Relaxed structures: Fm-3m Cu(100) on C2/m Ni3Sn4(100)

10 cells of Cu(100) on 3 of Ni3Sn4(100), with [011] along [001]; the film is strained by +3.0% and −3.9% in the plane and +0.6% along its normal. The learned potential PET-MAD placed the film on the substrate, for up to three pairs of terminations. DFT then relaxed up to 6 Å on each side of the interface, with the rest of the substrate held and the rest of the film rigid, and the same atoms of each slab alone.

The interface (Cu70Ni18Sn24), relaxed in r2SCAN+rVV10:
112
Lattice="0 5.2005 0 -12.1219 0 0 0 0 35.84" pbc="T T F"
Sn -10.104 0.593 6.537
Sn -6.063 0.593 6.537
Sn -2.023 0.593 6.537
Sn -8.085 3.583 7.472
Sn -4.044 3.583 7.472
Sn -0.004 3.583 7.472
Ni -8.085 1.033 8.255
Ni -4.044 1.033 8.255
Ni -0.004 1.033 8.255
Ni -10.102 4.712 8.989
Ni -6.061 4.712 8.989
Ni -2.021 4.712 8.989
Sn -10.104 2.146 9.435
Sn -6.064 2.146 9.435
Sn -2.023 2.146 9.435
Sn -8.082 4.986 10.604
Sn -4.042 4.986 10.604
Sn -0.001 4.986 10.604
Ni -10.102 3.622 11.481
Ni -6.062 3.622 11.481
Ni -2.021 3.622 11.481
Sn -12.107 2.209 12.315
Sn -4.058 2.209 12.315
Sn -8.083 2.23 12.354
Sn -10.023 5.137 13.473
Sn -6.143 5.137 13.473
Sn -2.023 5.141 13.518
Ni -2.022 2.575 13.91
Ni -10.078 2.544 14.043
Ni -6.089 2.544 14.043
Ni -4.028 1.078 14.724
Ni -0.018 1.077 14.725
Ni -8.083 1.034 14.808
Sn -11.976 3.699 15.294
Sn -4.19 3.699 15.294
Sn -8.083 3.557 15.505
Sn -2.023 2.084 16.434
Sn -10.294 1.205 16.483
Sn -5.875 1.204 16.483
Ni -3.342 5.186 17.053
Ni -0.712 5.182 17.052
Ni -8.086 0.11 17.18
Cu -2.027 3.758 18.612
Cu -11.703 3.793 18.67
Cu -9.302 3.837 18.668
Cu -6.874 3.836 18.668
Cu -4.473 3.798 18.672
Cu -2.026 1.164 18.818
Cu -11.707 1.262 18.766
Cu -9.305 1.33 18.846
Cu -6.869 1.329 18.846
Cu -4.467 1.268 18.767
Cu -3.236 2.533 20.509
Cu -0.817 2.531 20.509
Cu -10.523 2.584 20.534
Cu -8.088 2.598 20.545
Cu -5.652 2.585 20.535
Cu -10.514 5.114 20.509
Cu -8.088 5.136 20.486
Cu -5.661 5.116 20.51
Cu -3.249 5.077 20.485
Cu -0.804 5.074 20.485
Cu -11.727 1.226 22.286
Cu -9.301 1.239 22.285
Cu -6.874 1.24 22.285
Cu -4.448 1.227 22.286
Cu -2.027 1.21 22.273
Cu -11.73 3.834 22.315
Cu -4.446 3.835 22.315
Cu -2.027 3.827 22.289
Cu -9.3 3.856 22.31
Cu -6.875 3.856 22.31
Cu -10.512 2.535 24.084
Cu -8.088 2.535 24.084
Cu -5.663 2.535 24.084
Cu -3.239 2.535 24.084
Cu -0.815 2.535 24.084
Cu -10.512 5.136 24.084
Cu -8.088 5.136 24.084
Cu -5.663 5.136 24.084
Cu -3.239 5.136 24.084
Cu -0.815 5.136 24.084
Cu -11.724 1.237 25.848
Cu -9.3 1.237 25.848
Cu -6.875 1.237 25.848
Cu -4.451 1.237 25.848
Cu -2.026 1.237 25.848
Cu -11.724 3.837 25.848
Cu -9.3 3.837 25.848
Cu -6.875 3.837 25.848
Cu -4.451 3.837 25.848
Cu -2.026 3.837 25.848
Cu -10.512 2.534 27.634
Cu -8.088 2.534 27.634
Cu -5.664 2.534 27.634
Cu -3.239 2.534 27.634
Cu -0.815 2.534 27.634
Cu -10.512 5.135 27.634
Cu -8.088 5.135 27.634
Cu -5.664 5.135 27.634
Cu -3.239 5.135 27.634
Cu -0.815 5.135 27.634
Cu -11.723 1.234 29.362
Cu -9.299 1.234 29.362
Cu -6.875 1.234 29.362
Cu -4.45 1.234 29.362
Cu -2.026 1.234 29.362
Cu -11.723 3.835 29.362
Cu -9.299 3.835 29.362
Cu -6.875 3.835 29.362
Cu -4.45 3.835 29.362
Cu -2.026 3.835 29.362

The strained slab of Fm-3m Cu(100) alone (Cu70), relaxed in r2SCAN+rVV10:
70
Lattice="0 5.2005 0 -12.1219 0 0 0 0 24" pbc="T T F"
Cu -11.724 1.22 6.724
Cu -9.299 1.22 6.724
Cu -6.875 1.22 6.724
Cu -4.451 1.22 6.724
Cu -2.026 1.22 6.724
Cu -11.724 3.821 6.724
Cu -9.299 3.821 6.724
Cu -6.875 3.821 6.724
Cu -4.451 3.821 6.724
Cu -2.026 3.821 6.724
Cu -10.513 2.521 8.451
Cu -8.088 2.521 8.451
Cu -5.664 2.521 8.451
Cu -3.239 2.521 8.451
Cu -0.815 2.521 8.451
Cu -10.513 5.121 8.451
Cu -8.088 5.121 8.451
Cu -5.664 5.121 8.451
Cu -3.239 5.121 8.451
Cu -0.815 5.121 8.451
Cu -11.725 1.221 10.235
Cu -9.301 1.221 10.235
Cu -6.876 1.221 10.235
Cu -4.452 1.221 10.235
Cu -2.028 1.221 10.235
Cu -11.725 3.821 10.235
Cu -9.301 3.821 10.235
Cu -6.876 3.821 10.235
Cu -4.452 3.821 10.235
Cu -2.028 3.821 10.235
Cu -10.512 2.521 11.998
Cu -8.088 2.521 11.998
Cu -5.664 2.521 11.998
Cu -3.239 2.521 11.998
Cu -0.815 2.521 11.998
Cu -10.512 5.122 11.998
Cu -8.088 5.122 11.998
Cu -5.664 5.122 11.998
Cu -3.239 5.122 11.998
Cu -0.815 5.122 11.998
Cu -11.724 1.222 13.762
Cu -9.3 1.222 13.762
Cu -6.875 1.222 13.762
Cu -4.451 1.222 13.762
Cu -2.027 1.222 13.762
Cu -11.724 3.823 13.762
Cu -9.3 3.823 13.762
Cu -6.875 3.823 13.762
Cu -4.451 3.823 13.762
Cu -2.027 3.823 13.762
Cu -10.513 2.52 15.548
Cu -8.088 2.52 15.548
Cu -5.664 2.52 15.548
Cu -3.24 2.52 15.548
Cu -0.815 2.52 15.548
Cu -10.513 5.12 15.548
Cu -8.088 5.12 15.548
Cu -5.664 5.12 15.548
Cu -3.24 5.12 15.548
Cu -0.815 5.12 15.548
Cu -11.723 1.22 17.276
Cu -9.299 1.22 17.276
Cu -6.875 1.22 17.276
Cu -4.45 1.22 17.276
Cu -2.026 1.22 17.276
Cu -11.723 3.821 17.276
Cu -9.299 3.821 17.276
Cu -6.875 3.821 17.276
Cu -4.45 3.821 17.276
Cu -2.026 3.821 17.276

The interface (Cu70Ni18Sn24), relaxed in r2SCAN+rVV10:
112
Lattice="0 5.2005 0 -12.1219 0 0 0 0 35.84" pbc="T T F"
Sn -10.103 3.26 6.558
Sn -6.062 3.26 6.558
Sn -2.022 3.26 6.558
Ni -8.083 2.052 7.475
Ni -4.043 2.052 7.475
Ni -0.002 2.052 7.475
Sn -10.102 0.588 8.14
Sn -6.061 0.588 8.14
Sn -2.021 0.588 8.14
Sn -8.082 3.597 9.355
Sn -4.042 3.597 9.355
Sn -0.001 3.597 9.355
Ni -8.083 0.982 9.9
Ni -4.043 0.982 9.9
Ni -0.002 0.982 9.9
Ni -10.102 4.711 10.669
Ni -6.062 4.711 10.669
Ni -2.021 4.711 10.669
Sn -10.105 2.104 11.184
Sn -6.064 2.104 11.184
Sn -2.023 2.104 11.184
Sn -8.072 4.992 12.335
Sn -0.01 4.992 12.335
Sn -4.041 5.003 12.363
Ni -10.101 3.612 13.174
Ni -6.05 3.628 13.235
Ni -2.032 3.627 13.234
Sn -8.05 2.181 13.976
Sn -4.041 2.171 14.045
Sn -0.029 2.182 13.973
Sn -10.101 5.166 15.155
Sn -6.096 5.164 15.331
Sn -1.981 5.164 15.328
Ni -10.101 2.493 15.53
Ni -6.089 2.5 15.678
Ni -1.989 2.5 15.674
Ni -11.983 0.977 16.625
Ni -8.217 0.978 16.624
Ni -4.035 0.973 16.659
Sn -12.014 3.577 16.824
Sn -8.189 3.579 16.824
Sn -4.036 3.58 16.849
Cu -10.087 2.214 18.334
Cu -10.086 4.96 18.523
Cu -5.279 2.201 18.625
Cu -2.764 2.205 18.614
Cu -5.25 4.948 18.713
Cu -2.797 4.951 18.705
Cu -7.649 2.192 18.819
Cu -0.394 2.189 18.828
Cu -7.649 4.961 18.84
Cu -0.398 4.958 18.846
Cu -11.262 3.567 20.441
Cu -8.904 3.569 20.437
Cu -4.022 3.557 20.432
Cu -11.256 0.99 20.508
Cu -8.91 0.994 20.504
Cu -4.022 1.006 20.49
Cu -6.431 3.571 20.486
Cu -1.617 3.57 20.486
Cu -6.426 0.985 20.551
Cu -1.621 0.984 20.552
Cu -10.083 2.291 22.279
Cu -7.667 2.289 22.269
Cu -5.229 2.289 22.283
Cu -2.816 2.288 22.284
Cu -0.378 2.288 22.269
Cu -10.082 4.867 22.267
Cu -7.667 4.868 22.26
Cu -5.225 4.869 22.271
Cu -2.821 4.868 22.272
Cu -0.378 4.866 22.261
Cu -11.296 0.978 24.056
Cu -8.871 0.978 24.056
Cu -6.447 0.978 24.056
Cu -4.022 0.978 24.056
Cu -1.598 0.978 24.056
Cu -11.296 3.578 24.056
Cu -8.871 3.578 24.056
Cu -6.447 3.578 24.056
Cu -4.022 3.578 24.056
Cu -1.598 3.578 24.056
Cu -10.083 2.279 25.82
Cu -7.658 2.279 25.82
Cu -5.234 2.279 25.82
Cu -2.81 2.279 25.82
Cu -0.385 2.279 25.82
Cu -10.083 4.88 25.82
Cu -7.658 4.88 25.82
Cu -5.234 4.88 25.82
Cu -2.81 4.88 25.82
Cu -0.385 4.88 25.82
Cu -11.296 0.977 27.605
Cu -8.871 0.977 27.605
Cu -6.447 0.977 27.605
Cu -4.023 0.977 27.605
Cu -1.598 0.977 27.605
Cu -11.296 3.577 27.605
Cu -8.871 3.577 27.605
Cu -6.447 3.577 27.605
Cu -4.023 3.577 27.605
Cu -1.598 3.577 27.605
Cu -10.082 2.277 29.334
Cu -7.658 2.277 29.334
Cu -5.233 2.277 29.334
Cu -2.809 2.277 29.334
Cu -0.385 2.277 29.334
Cu -10.082 4.877 29.334
Cu -7.658 4.877 29.334
Cu -5.233 4.877 29.334
Cu -2.809 4.877 29.334
Cu -0.385 4.877 29.334

The interface (Cu70Ni18Sn24), relaxed in r2SCAN+rVV10:
112
Lattice="0 5.2005 0 -12.1219 0 0 0 0 36" pbc="T T F"
Sn -8.084 3.753 6.559
Sn -4.043 3.753 6.559
Sn -0.003 3.753 6.559
Ni -8.081 1.063 7.344
Ni -4.041 1.063 7.344
Ni 0 1.063 7.344
Ni -10.104 4.776 8.015
Ni -6.063 4.776 8.015
Ni -2.022 4.776 8.015
Sn -10.104 2.205 8.311
Sn -6.063 2.205 8.311
Sn -2.022 2.205 8.311
Sn -8.082 4.99 9.63
Sn -4.041 4.99 9.63
Sn -0.001 4.99 9.63
Ni -10.101 3.611 10.464
Ni -6.061 3.611 10.464
Ni -2.02 3.611 10.464
Sn -8.081 2.22 11.271
Sn -4.041 2.22 11.271
Sn 0 2.22 11.271
Sn -10.101 5.126 12.487
Sn -6.096 5.139 12.462
Sn -1.99 5.14 12.46
Ni -6.08 2.521 12.928
Ni -2.005 2.522 12.926
Ni -10.102 2.516 12.955
Ni -12.101 1.051 13.825
Ni -8.105 1.051 13.828
Ni -4.044 1.055 13.753
Sn -4.043 3.636 14.194
Sn -12.111 3.639 14.319
Sn -8.095 3.639 14.327
Sn -6.093 1.305 15.423
Sn -1.997 1.312 15.417
Sn -10.102 1.237 15.516
Ni -4.043 0.008 16.136
Ni -8.026 5.104 16.412
Ni -0.066 5.113 16.391
Sn -5.865 3.702 16.927
Sn -2.215 3.707 16.924
Sn -10.119 3.687 16.97
Cu -4.073 4.907 18.714
Cu -11.366 2.236 18.85
Cu -4.078 2.246 18.766
Cu -8.914 2.242 18.858
Cu -6.516 2.289 18.948
Cu -11.38 4.941 18.851
Cu -8.9 4.951 18.858
Cu -6.553 5.031 18.921
Cu -1.608 5.033 18.939
Cu -1.644 2.29 18.959
Cu -10.141 3.594 20.616
Cu -5.281 3.627 20.616
Cu -2.879 3.627 20.623
Cu -10.141 0.988 20.666
Cu -7.729 1.028 20.689
Cu -5.268 1.005 20.65
Cu -2.894 1.009 20.656
Cu -0.427 1.028 20.693
Cu -7.724 3.618 20.671
Cu -0.433 3.616 20.673
Cu -11.347 2.314 22.449
Cu -8.933 2.314 22.448
Cu -6.496 2.316 22.439
Cu -4.081 2.322 22.43
Cu -1.663 2.316 22.441
Cu -11.35 4.903 22.442
Cu -8.931 4.904 22.441
Cu -6.499 4.916 22.433
Cu -4.081 4.902 22.439
Cu -1.66 4.916 22.434
Cu -10.141 1.012 24.224
Cu -7.716 1.012 24.224
Cu -5.292 1.012 24.224
Cu -2.868 1.012 24.224
Cu -0.443 1.012 24.224
Cu -10.141 3.612 24.224
Cu -7.716 3.612 24.224
Cu -5.292 3.612 24.224
Cu -2.868 3.612 24.224
Cu -0.443 3.612 24.224
Cu -11.352 2.313 25.988
Cu -8.928 2.313 25.988
Cu -6.504 2.313 25.988
Cu -4.079 2.313 25.988
Cu -1.655 2.313 25.988
Cu -11.352 4.913 25.988
Cu -8.928 4.913 25.988
Cu -6.504 4.913 25.988
Cu -4.079 4.913 25.988
Cu -1.655 4.913 25.988
Cu -10.141 1.011 27.774
Cu -7.717 1.011 27.774
Cu -5.292 1.011 27.774
Cu -2.868 1.011 27.774
Cu -0.444 1.011 27.774
Cu -10.141 3.611 27.774
Cu -7.717 3.611 27.774
Cu -5.292 3.611 27.774
Cu -2.868 3.611 27.774
Cu -0.444 3.611 27.774
Cu -11.352 2.311 29.502
Cu -8.927 2.311 29.502
Cu -6.503 2.311 29.502
Cu -4.079 2.311 29.502
Cu -1.654 2.311 29.502
Cu -11.352 4.911 29.502
Cu -8.927 4.911 29.502
Cu -6.503 4.911 29.502
Cu -4.079 4.911 29.502
Cu -1.654 4.911 29.502
